Relaxed structures: R-3m Y2C(0001) on P63/mmc Nb2AlC(0001)

3 cells of Y2C(0001) on 4 of Nb2AlC(0001), with [1-100] along [11-20]; the film is strained by −1.0% and −1.0% in the plane and +1.0% along its normal. The learned potential PET-MAD placed the film on the substrate, for up to three pairs of terminations. DFT then relaxed up to 6 Å on each side of the interface, with the rest of the substrate held and the rest of the film rigid, and the same atoms of each slab alone.

The interface (8 Al, 14 C, 16 Nb and 12 Y atoms), relaxed in r2SCAN+rVV10:
50
Lattice="6.1932 0 0 -3.0966 5.3635 0 0 0 38.4" pbc="T T F"
Al 0.005 1.786 7.46
Al 3.101 1.786 7.46
Al -1.544 4.467 7.46
Al 1.553 4.467 7.46
Nb 1.547 0.892 9.676
Nb 4.644 0.892 9.676
Nb -0.001 3.574 9.676
Nb 3.095 3.574 9.676
C 3.096 0 10.912
C 6.192 0 10.912
C 1.547 2.682 10.912
C 4.644 2.682 10.912
Nb 0 1.788 12.165
Nb 3.097 1.788 12.165
Nb -1.548 4.47 12.165
Nb 1.548 4.47 12.165
Al 1.548 0.894 14.395
Al 4.645 0.894 14.395
Al 0 3.576 14.395
Al 3.097 3.576 14.395
Nb -0.001 1.789 16.639
Nb 3.095 1.786 16.631
Nb -1.55 4.467 16.641
Nb 1.546 4.469 16.636
C 0.001 0.001 17.901
C -1.539 2.676 17.898
C 1.551 2.685 17.896
C -0.007 5.352 17.893
Nb 1.551 0.909 19.112
Nb 4.626 0.871 19.101
Nb 0.012 3.566 19.141
Nb 3.124 3.57 19.1
Y 5.281 1.552 22.097
Y 2.179 3.343 22.099
Y -0.926 5.127 22.088
C 0.114 3.344 23.449
C 3.215 1.554 23.486
C 3.212 5.127 23.487
Y 1.148 1.555 24.792
Y 4.247 3.34 24.798
Y 1.143 5.129 24.797
Y 3.192 1.527 28.2
Y 0.095 3.314 28.2
Y 3.192 5.102 28.2
C 1.124 1.528 29.587
C 4.22 3.316 29.587
C 1.124 5.104 29.587
Y 5.257 1.528 30.898
Y 2.16 3.316 30.898
Y -0.936 5.104 30.898

The strained slab of R-3m Y2C(0001) alone (6 C and 12 Y atoms), relaxed in r2SCAN+rVV10:
18
Lattice="6.1932 0 0 -3.0966 5.3635 0 0 0 22.4" pbc="T T F"
Y 5.273 1.556 6.877
Y 2.177 3.344 6.877
Y -0.92 5.132 6.877
C 3.209 1.556 8.114
C 0.112 3.344 8.114
C 3.209 5.132 8.114
Y 1.145 1.558 9.563
Y 4.242 3.346 9.563
Y 1.145 5.134 9.563
Y 3.185 1.562 12.893
Y 0.088 3.35 12.893
Y 3.185 5.137 12.893
C 1.117 1.563 14.281
C 4.213 3.351 14.281
C 1.117 5.139 14.281
Y 5.25 1.564 15.592
Y 2.153 3.351 15.592
Y -0.944 5.139 15.592

The interface (8 Al, 14 C, 16 Nb and 12 Y atoms), relaxed in r2SCAN+rVV10:
50
Lattice="6.1932 0 0 -3.0966 5.3635 0 0 0 38.4" pbc="T T F"
Nb 0.003 1.786 7.603
Nb 3.099 1.786 7.603
Nb -1.546 4.468 7.603
Nb 1.551 4.468 7.603
C -1.546 2.679 8.774
C 1.551 2.679 8.774
C -3.094 5.361 8.774
C 0.003 5.361 8.774
Nb 1.553 0.893 10.025
Nb 4.649 0.893 10.025
Nb 0.004 3.575 10.025
Nb 3.101 3.575 10.025
Al 0 1.788 12.261
Al 3.097 1.788 12.261
Al -1.548 4.47 12.261
Al 1.548 4.47 12.261
Nb 1.549 0.891 14.498
Nb 4.639 0.892 14.499
Nb -0.001 3.579 14.499
Nb 3.094 3.572 14.507
C -3.071 5.361 15.749
C 3.095 0.001 15.762
C 1.53 2.704 15.752
C 4.63 2.658 15.751
Nb -0.006 1.782 16.964
Nb 3.036 1.795 16.999
Nb -1.525 4.421 16.991
Nb 1.576 4.516 16.993
Al 1.384 0.596 19.267
Al 4.46 1.204 19.277
Al 0.376 3.512 19.256
Al 3.114 3.588 19.302
Y 2.135 1.849 21.933
Y -1.083 3.596 21.93
Y 2.111 5.301 21.935
C 3.121 0.003 23.331
C 0.022 1.793 23.316
C 3.119 3.58 23.389
Y 1.063 0.026 24.633
Y 4.165 1.774 24.634
Y 1.03 3.574 24.633
Y -0.006 1.769 28.079
Y 3.09 3.557 28.079
Y -0.006 5.345 28.079
C 4.119 1.771 29.467
C 1.022 3.558 29.467
C -2.074 5.346 29.467
Y 2.059 1.771 30.778
Y -1.038 3.559 30.778
Y 2.059 5.347 30.778
